Relaxed surfaces of VNi3 (P21/m)

Miller indices refer to the conventional cell with roughly a = 4.3 Å, b = 4.9 Å, c = 8.3 Å, beta = 100.8°. A slab's termination, or an adsorbate's site, needn't be the most stable one. Unless it was free, the lattice is the bulk crystal's, which may come from another functional.

A (001) slab (24 Ni and 8 V atoms), relaxed in RPBE:
32
Lattice="4.4223 0 0 0 5.0277 0 0 0 29.091" pbc="T T F"
Ni 2.901 2.548 7.327
Ni 0.722 3.771 7.292
Ni 2.901 4.994 7.327
V 0.762 1.257 7.421
V 2.123 3.771 9.322
Ni 2.17 1.257 9.378
Ni 4.385 2.517 9.373
Ni 4.385 5.024 9.373
Ni 2.933 0.003 11.443
V 0.733 1.257 11.427
Ni 2.933 2.511 11.443
Ni 0.726 3.771 11.434
Ni 4.363 0.005 13.523
Ni 2.166 1.257 13.493
Ni 4.363 2.509 13.523
V 2.137 3.771 13.489
V 3.612 1.257 15.602
Ni 1.386 2.519 15.568
Ni 3.583 3.771 15.598
Ni 1.386 5.023 15.568
Ni 2.815 2.517 17.648
Ni 2.815 5.025 17.648
Ni 0.601 1.257 17.657
V 0.594 3.771 17.664
Ni 1.364 0.003 19.718
Ni 1.364 2.511 19.718
Ni 3.578 3.771 19.713
V 3.626 1.257 19.769
V 0.565 3.771 21.67
Ni 2.848 0.034 21.764
Ni 0.604 1.257 21.799
Ni 2.848 2.48 21.764

A (001) slab with C added as an adsorbate (1 C, 48 Ni and 16 V atoms), relaxed in RPBE with the first 32 atoms held:
65
Lattice="4.4223 5.0277 0 -4.4223 5.0277 0 0 0 29.091" pbc="T T F"
Ni 0.722 3.771 6.042
Ni 0.722 8.798 6.042
Ni -1.522 2.548 6.077
Ni -1.522 4.994 6.077
Ni 2.901 4.994 6.077
Ni -1.522 7.576 6.077
V 0.762 1.257 6.171
V 0.762 6.285 6.171
Ni -0.037 2.517 8.123
V -2.299 3.771 8.072
V 2.123 3.771 8.072
Ni -0.037 5.024 8.123
Ni 4.385 5.024 8.123
Ni -2.252 6.285 8.128
Ni 2.17 6.285 8.128
Ni -0.037 7.545 8.123
V 0.733 1.257 10.177
Ni -1.489 2.511 10.193
Ni 0.726 3.771 10.184
Ni -1.489 5.031 10.193
Ni 2.933 5.031 10.193
V 0.733 6.285 10.177
Ni -1.489 7.538 10.193
Ni 0.726 8.798 10.184
V -2.285 3.771 12.239
V 2.137 3.771 12.239
Ni -2.256 6.285 12.243
Ni 2.166 6.285 12.243
Ni -0.059 2.509 12.273
Ni -0.059 5.032 12.273
Ni 4.363 5.032 12.273
Ni -0.059 7.537 12.273
V -0.812 1.258 14.35
Ni 1.388 2.519 14.319
Ni -0.839 3.768 14.345
Ni -3.038 5.021 14.316
Ni 1.386 5.022 14.319
V -0.81 6.283 14.348
Ni 1.385 7.546 14.316
Ni -0.842 8.801 14.348
Ni 0.602 1.255 16.399
Ni -1.607 2.517 16.395
V 0.595 3.773 16.429
Ni -1.601 5.02 16.385
Ni 2.816 5.023 16.405
Ni 0.61 6.277 16.404
Ni -1.596 7.542 16.398
V 0.59 8.793 16.412
Ni -3.042 5.013 18.443
V -0.787 1.26 18.495
Ni 1.376 2.5 18.455
Ni -0.865 3.755 18.468
Ni 1.362 5.003 18.491
V -0.797 6.264 18.485
Ni 1.36 7.515 18.469
Ni -0.836 8.807 18.476
V 0.626 8.777 20.413
Ni 0.642 1.218 20.512
Ni -1.562 2.465 20.524
V 0.547 3.641 20.515
Ni -1.601 5.022 20.51
Ni -1.565 7.48 20.474
Ni 2.942 5.003 20.586
Ni 0.587 6.357 20.639
C 1.402 5.007 21.503

A (001) slab with C added as an adsorbate (1 C, 48 Ni and 16 V atoms), relaxed in RPBE with the first 32 atoms held:
65
Lattice="4.4223 5.0277 0 -4.4223 5.0277 0 0 0 29.091" pbc="T T F"
Ni 0.722 3.771 6.042
Ni 0.722 8.798 6.042
Ni -1.522 2.548 6.077
Ni -1.522 4.994 6.077
Ni 2.901 4.994 6.077
Ni -1.522 7.576 6.077
V 0.762 1.257 6.171
V 0.762 6.285 6.171
Ni -0.037 2.517 8.123
V -2.299 3.771 8.072
V 2.123 3.771 8.072
Ni -0.037 5.024 8.123
Ni 4.385 5.024 8.123
Ni -2.252 6.285 8.128
Ni 2.17 6.285 8.128
Ni -0.037 7.545 8.123
V 0.733 1.257 10.177
Ni -1.489 2.511 10.193
Ni 0.726 3.771 10.184
Ni -1.489 5.031 10.193
Ni 2.933 5.031 10.193
V 0.733 6.285 10.177
Ni -1.489 7.538 10.193
Ni 0.726 8.798 10.184
V -2.285 3.771 12.239
V 2.137 3.771 12.239
Ni -2.256 6.285 12.243
Ni 2.166 6.285 12.243
Ni -0.059 2.509 12.273
Ni -0.059 5.032 12.273
Ni 4.363 5.032 12.273
Ni -0.059 7.537 12.273
V -0.808 1.259 14.349
Ni 1.387 2.521 14.318
Ni -0.837 3.771 14.349
Ni -3.035 5.023 14.317
Ni 1.387 5.022 14.315
Ni 1.39 7.547 14.316
Ni -0.839 8.797 14.344
V -0.809 6.285 14.353
Ni 0.612 1.259 16.406
Ni -1.598 2.518 16.402
V 0.595 3.77 16.433
Ni -1.603 5.023 16.399
Ni 2.828 5.027 16.384
Ni 0.606 6.29 16.396
Ni -1.603 7.547 16.396
V 0.597 8.799 16.408
Ni 1.394 5.052 18.433
V -0.779 1.257 18.48
Ni 1.37 2.523 18.481
Ni -0.827 3.772 18.478
Ni -3.044 5.038 18.479
V -0.793 6.283 18.506
Ni 1.385 7.546 18.469
Ni -0.841 8.806 18.456
V 0.573 8.804 20.414
V 0.609 3.863 20.519
Ni 2.838 5.045 20.499
Ni -1.545 5.064 20.521
Ni 0.608 6.311 20.519
Ni -1.542 7.523 20.521
Ni 0.68 1.185 20.639
Ni -1.658 2.489 20.601
C -0.146 2.486 21.575

A (001) slab with C added as an adsorbate (1 C, 48 Ni and 16 V atoms), relaxed in RPBE with the first 32 atoms held:
65
Lattice="4.4223 5.0277 0 -4.4223 5.0277 0 0 0 29.091" pbc="T T F"
Ni 0.722 3.771 6.042
Ni 0.722 8.798 6.042
Ni -1.522 2.548 6.077
Ni -1.522 4.994 6.077
Ni 2.901 4.994 6.077
Ni -1.522 7.576 6.077
V 0.762 1.257 6.171
V 0.762 6.285 6.171
Ni -0.037 2.517 8.123
V -2.299 3.771 8.072
V 2.123 3.771 8.072
Ni -0.037 5.024 8.123
Ni 4.385 5.024 8.123
Ni -2.252 6.285 8.128
Ni 2.17 6.285 8.128
Ni -0.037 7.545 8.123
V 0.733 1.257 10.177
Ni -1.489 2.511 10.193
Ni 0.726 3.771 10.184
Ni -1.489 5.031 10.193
Ni 2.933 5.031 10.193
V 0.733 6.285 10.177
Ni -1.489 7.538 10.193
Ni 0.726 8.798 10.184
V -2.285 3.771 12.239
V 2.137 3.771 12.239
Ni -2.256 6.285 12.243
Ni 2.166 6.285 12.243
Ni -0.059 2.509 12.273
Ni -0.059 5.032 12.273
Ni 4.363 5.032 12.273
Ni -0.059 7.537 12.273
Ni 1.385 2.517 14.318
Ni -0.842 3.768 14.348
Ni -3.038 5.024 14.318
Ni 1.383 5.019 14.317
V -0.813 6.284 14.346
Ni 1.383 7.55 14.317
Ni -0.842 8.8 14.348
V -0.813 1.257 14.359
Ni 0.602 1.256 16.415
Ni -1.607 2.517 16.403
V 0.588 3.766 16.414
Ni -1.602 5.023 16.4
Ni 2.815 5.023 16.403
Ni 0.609 6.284 16.399
Ni -1.602 7.545 16.4
V 0.588 8.802 16.414
V -0.77 6.284 18.427
V -0.796 1.256 18.514
Ni 1.396 2.512 18.49
Ni -0.821 3.779 18.485
Ni -3.026 5.027 18.49
Ni 1.371 5.028 18.493
Ni 1.371 7.539 18.493
Ni -0.821 8.788 18.485
Ni 0.582 1.256 20.536
Ni -1.568 2.493 20.531
V 0.568 3.731 20.455
Ni 2.854 5.047 20.531
V 0.568 8.836 20.455
Ni -1.633 4.992 20.591
Ni 0.69 6.284 20.629
Ni -1.633 7.575 20.591
C -0.846 6.284 21.545

A (001) slab with O added as an adsorbate (48 Ni, 1 O and 16 V atoms), relaxed in RPBE with the first 32 atoms held:
65
Lattice="4.4223 5.0277 0 -4.4223 5.0277 0 0 0 29.091" pbc="T T F"
Ni 0.722 3.771 6.042
Ni 0.722 8.798 6.042
Ni -1.522 2.548 6.077
Ni -1.522 4.994 6.077
Ni 2.901 4.994 6.077
Ni -1.522 7.576 6.077
V 0.762 1.257 6.171
V 0.762 6.285 6.171
Ni -0.037 2.517 8.123
V -2.299 3.771 8.072
V 2.123 3.771 8.072
Ni -0.037 5.024 8.123
Ni 4.385 5.024 8.123
Ni -2.252 6.285 8.128
Ni 2.17 6.285 8.128
Ni -0.037 7.545 8.123
V 0.733 1.257 10.177
Ni -1.489 2.511 10.193
Ni 0.726 3.771 10.184
Ni -1.489 5.031 10.193
Ni 2.933 5.031 10.193
V 0.733 6.285 10.177
Ni -1.489 7.538 10.193
Ni 0.726 8.798 10.184
V -2.285 3.771 12.239
V 2.137 3.771 12.239
Ni -2.256 6.285 12.243
Ni 2.166 6.285 12.243
Ni -0.059 2.509 12.273
Ni -0.059 5.032 12.273
Ni 4.363 5.032 12.273
Ni -0.059 7.537 12.273
V -0.81 1.257 14.349
Ni 1.385 2.52 14.32
Ni -0.841 3.777 14.344
Ni -3.039 5.023 14.32
Ni 1.387 5.024 14.315
Ni 1.386 7.549 14.316
Ni -0.84 8.799 14.349
V -0.812 6.288 14.353
Ni 0.601 1.258 16.413
Ni -1.599 2.519 16.38
V 0.596 3.776 16.407
Ni -1.614 5.029 16.396
Ni 2.816 5.03 16.403
Ni 0.601 6.277 16.397
Ni -1.611 7.553 16.407
V 0.588 8.801 16.433
Ni -0.846 3.776 18.439
Ni 1.373 7.531 18.412
V -0.802 1.27 18.491
Ni 1.36 2.496 18.485
Ni -3.069 5.021 18.488
Ni 1.387 5.037 18.487
V -0.797 6.292 18.495
Ni -0.836 8.818 18.474
V 0.556 3.79 20.39
Ni -1.645 2.547 20.469
Ni -1.532 5.072 20.491
Ni 0.597 6.319 20.529
Ni -1.583 7.497 20.476
V 0.538 8.783 20.535
Ni 0.591 1.352 20.617
Ni 2.763 5.078 20.609
O -0.068 9.948 21.729

A (001) slab with O added as an adsorbate (48 Ni, 1 O and 16 V atoms), relaxed in RPBE with the first 32 atoms held:
65
Lattice="4.4223 5.0277 0 -4.4223 5.0277 0 0 0 29.091" pbc="T T F"
Ni 0.722 3.771 6.042
Ni 0.722 8.798 6.042
Ni -1.522 2.548 6.077
Ni -1.522 4.994 6.077
Ni 2.901 4.994 6.077
Ni -1.522 7.576 6.077
V 0.762 1.257 6.171
V 0.762 6.285 6.171
Ni -0.037 2.517 8.123
V -2.299 3.771 8.072
V 2.123 3.771 8.072
Ni -0.037 5.024 8.123
Ni 4.385 5.024 8.123
Ni -2.252 6.285 8.128
Ni 2.17 6.285 8.128
Ni -0.037 7.545 8.123
V 0.733 1.257 10.177
Ni -1.489 2.511 10.193
Ni 0.726 3.771 10.184
Ni -1.489 5.031 10.193
Ni 2.933 5.031 10.193
V 0.733 6.285 10.177
Ni -1.489 7.538 10.193
Ni 0.726 8.798 10.184
V -2.285 3.771 12.239
V 2.137 3.771 12.239
Ni -2.256 6.285 12.243
Ni 2.166 6.285 12.243
Ni -0.059 2.509 12.273
Ni -0.059 5.032 12.273
Ni 4.363 5.032 12.273
Ni -0.059 7.537 12.273
Ni 1.385 2.519 14.318
Ni -0.841 3.772 14.345
Ni -3.039 5.023 14.317
Ni 1.387 5.022 14.32
Ni 1.383 7.545 14.316
Ni -0.842 8.797 14.347
V -0.81 1.258 14.351
V -0.812 6.282 14.354
Ni 0.607 1.262 16.405
Ni -1.604 2.517 16.385
V 0.593 3.767 16.424
Ni -1.613 5.021 16.397
Ni 2.825 5.027 16.395
Ni 0.599 6.283 16.404
Ni -1.608 7.543 16.397
V 0.589 8.799 16.407
Ni -0.862 3.781 18.443
Ni 1.366 5.04 18.445
Ni 1.368 7.548 18.439
V -0.782 1.269 18.514
Ni 1.358 2.544 18.47
Ni -3.051 5.06 18.476
V -0.803 6.291 18.521
Ni -0.853 8.788 18.457
V 0.569 8.828 20.387
Ni -1.634 2.519 20.476
V 0.574 3.826 20.53
Ni -1.535 5.053 20.512
Ni 2.85 5.108 20.46
Ni 0.607 6.3 20.52
Ni 0.628 1.2 20.629
Ni -1.516 7.568 20.615
O 1.286 2.739 21.706

A (100) slab (24 Ni and 8 V atoms), relaxed in RPBE:
32
Lattice="5.0277 0 0 0 8.4341 0 0 0 22.2197" pbc="T T F"
Ni 2.532 3.025 7.36
Ni 5.01 3.025 7.36
Ni 3.771 0.883 7.671
V 1.257 0.922 7.852
Ni 2.535 7.141 8.083
Ni 5.007 7.141 8.083
Ni 3.771 4.992 8.309
V 1.257 4.943 8.433
V 3.771 2.663 9.396
Ni 1.257 2.657 9.505
Ni 2.522 0.477 9.883
Ni 5.02 0.477 9.883
Ni 1.257 6.728 10.176
V 3.771 6.705 10.152
Ni 0.011 4.561 10.555
Ni 2.503 4.561 10.555
Ni 2.525 2.25 11.665
Ni 5.017 2.25 11.665
Ni 3.771 0.083 12.044
V 1.257 0.106 12.067
Ni 0.008 6.334 12.336
Ni 2.506 6.334 12.336
Ni 3.771 4.154 12.715
V 1.257 4.148 12.824
V 3.771 1.868 13.787
Ni 1.257 1.819 13.911
Ni 0.021 8.104 14.137
Ni 2.493 8.104 14.137
V 3.771 5.889 14.367
Ni 1.257 5.928 14.549
Ni 0.018 3.785 14.86
Ni 2.496 3.785 14.86

A (100) slab with C added as an adsorbate (1 C, 48 Ni and 16 V atoms), relaxed in RPBE with the first 32 atoms held:
65
Lattice="5.0277 8.4341 0 -5.0277 8.4341 0 0 0 22.2197" pbc="T T F"
Ni -0.018 3.025 6.11
Ni -2.496 11.459 6.11
Ni -0.018 11.459 6.11
Ni 2.532 11.459 6.11
Ni -1.257 9.317 6.421
Ni 3.771 9.317 6.421
V -3.771 9.356 6.602
V 1.257 9.356 6.602
Ni -2.493 7.141 6.833
Ni -0.021 7.141 6.833
Ni 2.535 7.141 6.833
Ni -0.021 15.575 6.833
Ni -1.257 4.992 7.059
Ni -1.257 13.426 7.059
V 1.257 4.943 7.183
V 1.257 13.377 7.183
V -1.257 2.663 8.146
V -1.257 11.097 8.146
Ni 1.257 2.657 8.255
Ni 1.257 11.091 8.255
Ni -0.008 0.477 8.633
Ni -2.506 8.911 8.633
Ni -0.008 8.911 8.633
Ni 2.522 8.911 8.633
Ni -3.771 6.728 8.926
V -1.257 6.705 8.902
Ni 1.257 6.728 8.926
V 3.771 6.705 8.902
Ni -2.525 4.561 9.305
Ni 0.011 4.561 9.305
Ni 2.503 4.561 9.305
Ni 0.011 12.995 9.305
Ni -0.005 2.254 10.404
Ni -2.488 10.679 10.401
Ni 0.009 10.689 10.385
Ni 2.531 10.689 10.404
V -3.786 8.508 10.796
Ni -1.266 8.512 10.805
V 1.254 8.528 10.819
Ni 3.768 8.518 10.782
Ni 0.016 6.33 11.092
Ni 2.516 6.327 11.079
Ni -2.524 6.37 11.126
Ni 0.001 14.748 11.085
Ni -1.263 4.166 11.463
Ni -1.268 12.569 11.487
V 1.248 4.162 11.568
V 1.255 12.593 11.594
V 3.757 10.31 12.526
Ni -3.889 10.246 12.578
V -1.048 10.276 12.578
Ni 1.33 10.247 12.654
Ni 0.069 8.053 12.904
Ni 2.51 8.068 12.881
Ni -0.006 16.475 12.873
V -1.254 5.903 13.133
Ni -2.508 8.221 13.052
V -1.259 14.273 13.137
Ni 1.335 5.857 13.315
Ni 1.287 14.39 13.304
Ni -0.024 3.828 13.621
Ni 0.053 12.242 13.644
Ni 2.508 12.237 13.627
Ni -2.537 12.007 13.655
C -2.531 10.016 13.774

A (100) slab with C added as an adsorbate (1 C, 48 Ni and 16 V atoms), relaxed in RPBE with the first 32 atoms held:
65
Lattice="5.0277 8.4341 0 -5.0277 8.4341 0 0 0 22.2197" pbc="T T F"
Ni -0.018 3.025 6.11
Ni -2.496 11.459 6.11
Ni -0.018 11.459 6.11
Ni 2.532 11.459 6.11
Ni -1.257 9.317 6.421
Ni 3.771 9.317 6.421
V -3.771 9.356 6.602
V 1.257 9.356 6.602
Ni -2.493 7.141 6.833
Ni -0.021 7.141 6.833
Ni 2.535 7.141 6.833
Ni -0.021 15.575 6.833
Ni -1.257 4.992 7.059
Ni -1.257 13.426 7.059
V 1.257 4.943 7.183
V 1.257 13.377 7.183
V -1.257 2.663 8.146
V -1.257 11.097 8.146
Ni 1.257 2.657 8.255
Ni 1.257 11.091 8.255
Ni -0.008 0.477 8.633
Ni -2.506 8.911 8.633
Ni -0.008 8.911 8.633
Ni 2.522 8.911 8.633
Ni -3.771 6.728 8.926
V -1.257 6.705 8.902
Ni 1.257 6.728 8.926
V 3.771 6.705 8.902
Ni -2.525 4.561 9.305
Ni 0.011 4.561 9.305
Ni 2.503 4.561 9.305
Ni 0.011 12.995 9.305
Ni -0.017 2.257 10.402
Ni -2.505 10.683 10.405
Ni -0.015 10.676 10.407
Ni 2.518 10.685 10.407
V -3.757 8.534 10.81
Ni -1.262 8.505 10.793
V 1.262 8.533 10.82
Ni 3.787 8.526 10.804
Ni -2.53 6.322 11.109
Ni 0.004 6.336 11.083
Ni 2.517 6.348 11.086
Ni -0.004 14.777 11.106
Ni -1.26 4.16 11.462
Ni -1.259 12.578 11.455
V 1.26 4.154 11.573
V 1.239 12.549 11.556
V -1.253 10.31 12.529
V 3.744 10.33 12.522
Ni -3.785 10.268 12.613
Ni 1.252 10.252 12.663
Ni -2.507 8.139 12.887
Ni 0.014 8.107 12.891
Ni 2.474 8.11 12.878
Ni -0.012 16.608 12.937
V -1.226 5.892 13.128
V -1.388 14.281 13.225
Ni 1.22 5.922 13.311
Ni 1.364 14.343 13.369
Ni 0.002 3.771 13.606
Ni -2.56 12.175 13.62
Ni -0.002 12.169 13.607
Ni 2.489 12.189 13.6
C 0 15.237 14.102

A (100) slab with O added as an adsorbate (48 Ni, 1 O and 16 V atoms), relaxed in RPBE with the first 32 atoms held:
65
Lattice="5.0277 8.4341 0 -5.0277 8.4341 0 0 0 22.2197" pbc="T T F"
Ni -0.018 3.025 6.11
Ni -2.496 11.459 6.11
Ni -0.018 11.459 6.11
Ni 2.532 11.459 6.11
Ni -1.257 9.317 6.421
Ni 3.771 9.317 6.421
V -3.771 9.356 6.602
V 1.257 9.356 6.602
Ni -2.493 7.141 6.833
Ni -0.021 7.141 6.833
Ni 2.535 7.141 6.833
Ni -0.021 15.575 6.833
Ni -1.257 4.992 7.059
Ni -1.257 13.426 7.059
V 1.257 4.943 7.183
V 1.257 13.377 7.183
V -1.257 2.663 8.146
V -1.257 11.097 8.146
Ni 1.257 2.657 8.255
Ni 1.257 11.091 8.255
Ni -0.008 0.477 8.633
Ni -2.506 8.911 8.633
Ni -0.008 8.911 8.633
Ni 2.522 8.911 8.633
Ni -3.771 6.728 8.926
V -1.257 6.705 8.902
Ni 1.257 6.728 8.926
V 3.771 6.705 8.902
Ni -2.525 4.561 9.305
Ni 0.011 4.561 9.305
Ni 2.503 4.561 9.305
Ni 0.011 12.995 9.305
Ni -0.024 2.257 10.411
Ni -2.509 10.683 10.406
Ni -0.01 10.684 10.412
Ni 2.521 10.689 10.412
V -3.771 8.536 10.81
Ni -1.254 8.508 10.783
V 1.256 8.53 10.818
Ni 3.77 8.515 10.79
Ni 0.019 6.352 11.05
Ni -2.506 6.33 11.11
Ni 2.516 6.33 11.086
Ni 0.036 14.757 11.12
Ni -1.265 4.162 11.494
Ni -1.264 12.588 11.455
V 1.241 4.153 11.563
V 1.239 12.56 11.555
V -1.27 10.295 12.515
V 3.748 10.303 12.535
Ni -3.786 10.257 12.642
Ni 1.267 10.261 12.667
Ni -2.544 8.146 12.862
Ni 0.013 8.107 12.881
Ni 2.485 8.09 12.887
Ni 0.003 16.552 12.881
V -1.259 14.318 13.111
V -1.236 5.902 13.259
Ni 1.242 5.922 13.288
Ni 1.179 14.386 13.384
Ni 0.037 3.755 13.597
Ni -0.04 12.138 13.594
Ni -2.538 12.219 13.602
Ni 2.451 12.18 13.651
O -2.345 5.477 14.568

A (100) slab with O added as an adsorbate (48 Ni, 1 O and 16 V atoms), relaxed in RPBE with the first 32 atoms held:
65
Lattice="5.0277 8.4341 0 -5.0277 8.4341 0 0 0 22.2197" pbc="T T F"
Ni -0.018 3.025 6.11
Ni -2.496 11.459 6.11
Ni -0.018 11.459 6.11
Ni 2.532 11.459 6.11
Ni -1.257 9.317 6.421
Ni 3.771 9.317 6.421
V -3.771 9.356 6.602
V 1.257 9.356 6.602
Ni -2.493 7.141 6.833
Ni -0.021 7.141 6.833
Ni 2.535 7.141 6.833
Ni -0.021 15.575 6.833
Ni -1.257 4.992 7.059
Ni -1.257 13.426 7.059
V 1.257 4.943 7.183
V 1.257 13.377 7.183
V -1.257 2.663 8.146
V -1.257 11.097 8.146
Ni 1.257 2.657 8.255
Ni 1.257 11.091 8.255
Ni -0.008 0.477 8.633
Ni -2.506 8.911 8.633
Ni -0.008 8.911 8.633
Ni 2.522 8.911 8.633
Ni -3.771 6.728 8.926
V -1.257 6.705 8.902
Ni 1.257 6.728 8.926
V 3.771 6.705 8.902
Ni -2.525 4.561 9.305
Ni 0.011 4.561 9.305
Ni 2.503 4.561 9.305
Ni 0.011 12.995 9.305
Ni -0.012 2.253 10.402
Ni -2.503 10.683 10.404
Ni -0.011 10.682 10.404
Ni 2.521 10.687 10.406
V -3.781 8.533 10.84
Ni -1.258 8.506 10.781
V 1.252 8.535 10.814
Ni 3.785 8.521 10.807
Ni -2.54 6.333 11.107
Ni 0.004 6.328 11.089
Ni 2.515 6.347 11.083
Ni -0.016 14.771 11.093
Ni -1.253 4.152 11.453
Ni -1.256 12.573 11.463
V 1.27 4.152 11.568
V 1.257 12.588 11.573
V -1.254 10.305 12.518
V 3.765 10.303 12.521
Ni 1.254 10.247 12.645
Ni -3.778 10.256 12.633
Ni 0.007 8.092 12.883
Ni 2.454 8.113 12.855
Ni -2.499 8.152 12.88
Ni -0.017 16.603 12.98
V -1.28 5.871 13.113
Ni 1.25 5.914 13.298
V -1.315 14.311 13.252
Ni 1.336 14.401 13.369
Ni 0.008 3.783 13.601
Ni 0.001 12.137 13.592
Ni -2.543 12.201 13.617
Ni 2.5 12.175 13.591
O -0.213 15.164 14.319

A (100) slab with O added as an adsorbate (48 Ni, 1 O and 16 V atoms), relaxed in RPBE with the first 32 atoms held:
65
Lattice="5.0277 8.4341 0 -5.0277 8.4341 0 0 0 22.2197" pbc="T T F"
Ni -0.018 3.025 6.11
Ni -2.496 11.459 6.11
Ni -0.018 11.459 6.11
Ni 2.532 11.459 6.11
Ni -1.257 9.317 6.421
Ni 3.771 9.317 6.421
V -3.771 9.356 6.602
V 1.257 9.356 6.602
Ni -2.493 7.141 6.833
Ni -0.021 7.141 6.833
Ni 2.535 7.141 6.833
Ni -0.021 15.575 6.833
Ni -1.257 4.992 7.059
Ni -1.257 13.426 7.059
V 1.257 4.943 7.183
V 1.257 13.377 7.183
V -1.257 2.663 8.146
V -1.257 11.097 8.146
Ni 1.257 2.657 8.255
Ni 1.257 11.091 8.255
Ni -0.008 0.477 8.633
Ni -2.506 8.911 8.633
Ni -0.008 8.911 8.633
Ni 2.522 8.911 8.633
Ni -3.771 6.728 8.926
V -1.257 6.705 8.902
Ni 1.257 6.728 8.926
V 3.771 6.705 8.902
Ni -2.525 4.561 9.305
Ni 0.011 4.561 9.305
Ni 2.503 4.561 9.305
Ni 0.011 12.995 9.305
Ni -0.012 2.249 10.404
Ni -2.506 10.672 10.401
Ni -0.008 10.672 10.401
Ni 2.526 10.683 10.404
V -3.779 8.533 10.843
Ni -1.257 8.509 10.787
V 1.265 8.533 10.843
Ni 3.771 8.513 10.811
Ni -2.525 6.34 11.076
Ni 0.011 6.34 11.076
Ni 2.518 6.341 11.116
Ni -0.004 14.775 11.116
Ni -1.257 12.541 11.417
Ni -1.257 4.156 11.451
V 1.267 4.146 11.56
V 1.247 12.58 11.56
V -1.257 10.318 12.525
V 3.771 10.331 12.508
Ni -3.759 10.249 12.644
Ni 1.245 10.249 12.644
Ni -2.521 8.106 12.889
Ni 0.007 8.106 12.889
Ni 2.487 8.159 12.975
Ni 0.027 16.593 12.975
V -1.257 5.874 13.102
Ni 1.197 5.894 13.272
V -1.257 14.323 13.253
Ni 1.317 14.329 13.272
Ni 0.012 3.756 13.591
Ni -2.53 12.21 13.603
Ni 0.016 12.21 13.603
Ni 2.501 12.19 13.591
O 3.771 7.274 14.287
